Relaxed structures from a DFT study of the aqueous cleavage of the Ge-Sn bond of GeF3-SnH3 (a cluster model of GeSn) by HF2⁻; 3 further explicit waters

They can include metastable forms and fragments. Learned potentials proposed many of the starting structures.

The reactants' complex (5 F, 1 Ge, 10 H, 3 O and 1 Sn atoms, charge -1, singlet), relaxed in B3LYP-D4 in a continuum of water:
20
pbc="F F F"
F -1.882 0.041 -0.376
Ge -0.997 -1.427 0.139
F -1.538 -2.443 -1.251
F -2.275 -2.026 1.261
Sn 1.459 -2.024 0.899
F 1.281 2.02 -1.006
F 1.009 2.184 1.267
O -1.3 2.446 -1.786
O 0.631 -0.456 -1.803
O -0.599 0.222 2.179
H 1.98 -3.157 -0.26
H 1.256 -2.691 2.454
H 2.317 -0.561 0.88
H 1.149 2.108 0.198
H -1.643 1.636 -1.369
H -0.343 2.406 -1.572
H 0.08 -0.329 -2.59
H 0.9 0.455 -1.534
H -0.035 0.966 1.864
H -1.448 0.629 2.405

The products' complex (5 F, 1 Ge, 10 H, 3 O and 1 Sn atoms, charge -1, singlet), relaxed in B3LYP-D4 in a continuum of water:
20
pbc="F F F"
F 2.713 1.228 -2.372
Ge 2.158 0.143 -1.027
F 1.4 -0.983 -2.228
F 2.713 1.354 0.207
Sn -1.577 1.078 2.34
F 3.73 -0.749 -1.017
F 1.519 -0.916 0.337
O -0.716 -2.427 0.029
O -1.708 -0.276 -1.284
O 0.429 1.127 -1.029
H -2.941 0.948 1.313
H -0.884 -0.464 2.59
H -2.058 1.75 3.84
H -0.428 0.567 -1.137
H -0.531 -3.178 -0.556
H 0.15 -1.98 0.154
H -1.458 -1.12 -0.823
H -0.424 2.119 1.614
H 0.313 1.658 -0.22
H -2.4 0.12 -0.73

An intermediate (5 F, 1 Ge, 10 H, 3 O and 1 Sn atoms, charge -1, singlet), relaxed in B3LYP-D4 in a continuum of water:
20
pbc="F F F"
F -2.002 1.465 0.043
Ge -1.462 -0.138 0.952
F -0.261 0.898 1.832
F -0.922 -1.548 2.108
Sn -1.134 -1.481 -1.289
F 2.52 -0.755 -0.517
F -2.972 -0.014 1.907
O 1.755 1.456 0.039
O -0.127 2.479 -1.609
O 1.693 -2.321 1.68
H -0.356 -2.948 -0.907
H -2.71 -1.736 -1.896
H -0.215 -0.5 -2.334
H 1.963 -1.794 0.904
H 1.174 1.336 0.819
H -0.882 2.175 -1.053
H 2.185 0.196 -0.312
H -0.152 3.447 -1.562
H 1.144 1.848 -0.645
H 0.762 -2.065 1.84

An intermediate (5 F, 1 Ge, 10 H, 3 O and 1 Sn atoms, charge -1, singlet), relaxed in B3LYP-D4 in a continuum of water:
20
pbc="F F F"
F -0.548 0.281 -1.242
Ge -1.429 0.394 0.52
F -2.641 1.611 -0.219
F -0.307 1.848 0.798
Sn -2.834 -1.765 -0.016
F -2.097 0.691 2.235
F 0.011 -0.645 1.27
O 1.932 0.399 -1.469
O 2.068 2.586 -0.147
O 2.362 -1.351 0.337
H -4.059 -1.461 -1.187
H -3.617 -2.392 1.384
H -1.833 -3.018 -0.641
H 2.341 -2.27 0.027
H 0.91 0.343 -1.458
H 2.124 1.285 -0.985
H 2.217 -0.343 -0.812
H 1.201 2.401 0.288
H 2.723 2.588 0.569
H 1.475 -1.185 0.748

An intermediate (5 F, 1 Ge, 10 H, 3 O and 1 Sn atoms, charge -1, singlet), relaxed in B3LYP-D4 in a continuum of water:
20
pbc="F F F"
F 0.852 -4.149 1.299
Ge 0.148 -2.609 0.821
F -1.382 -2.991 1.668
F 0.384 -1.181 1.821
Sn -2.367 1.48 1.067
F 1.697 -2.204 -0.06
F -0.715 -2.514 -0.723
O 1.68 0.177 -1.225
O -0.68 -0.008 -2.1
O 1.643 1.942 0.596
H -3.138 3.115 1.127
H -0.761 2.233 1.467
H -2.037 1.719 -0.708
H 1.927 2.812 0.27
H 0.712 0.14 -1.62
H 1.678 0.907 -0.485
H -0.933 -0.881 -1.745
H -1.225 0.639 -1.589
H 1.81 -0.7 -0.779
H 0.708 2.072 0.898

An intermediate (5 F, 1 Ge, 10 H, 3 O and 1 Sn atoms, charge -1, singlet), relaxed in B3LYP-D4 in a continuum of water:
20
pbc="F F F"
F -1.064 -0.473 -2.829
Ge -1.009 -0.49 -0.96
F -2.818 -0.207 -0.798
F -0.729 1.325 -1.089
Sn -0.904 -3.114 -0.738
F -0.738 -0.243 0.92
F 2.673 1.555 0.066
O 0.738 2.861 0.517
O -0.358 1.716 2.689
O 1.278 -0.417 -1.181
H -1.636 -3.845 -2.106
H 0.729 -3.629 -0.627
H -1.743 -3.591 0.68
H 0.402 2.574 1.41
H 1.843 2.172 0.297
H 0.115 2.418 -0.108
H 0.265 1.409 3.365
H -0.524 0.933 2.112
H 1.702 -1.248 -0.909
H 1.775 0.294 -0.709
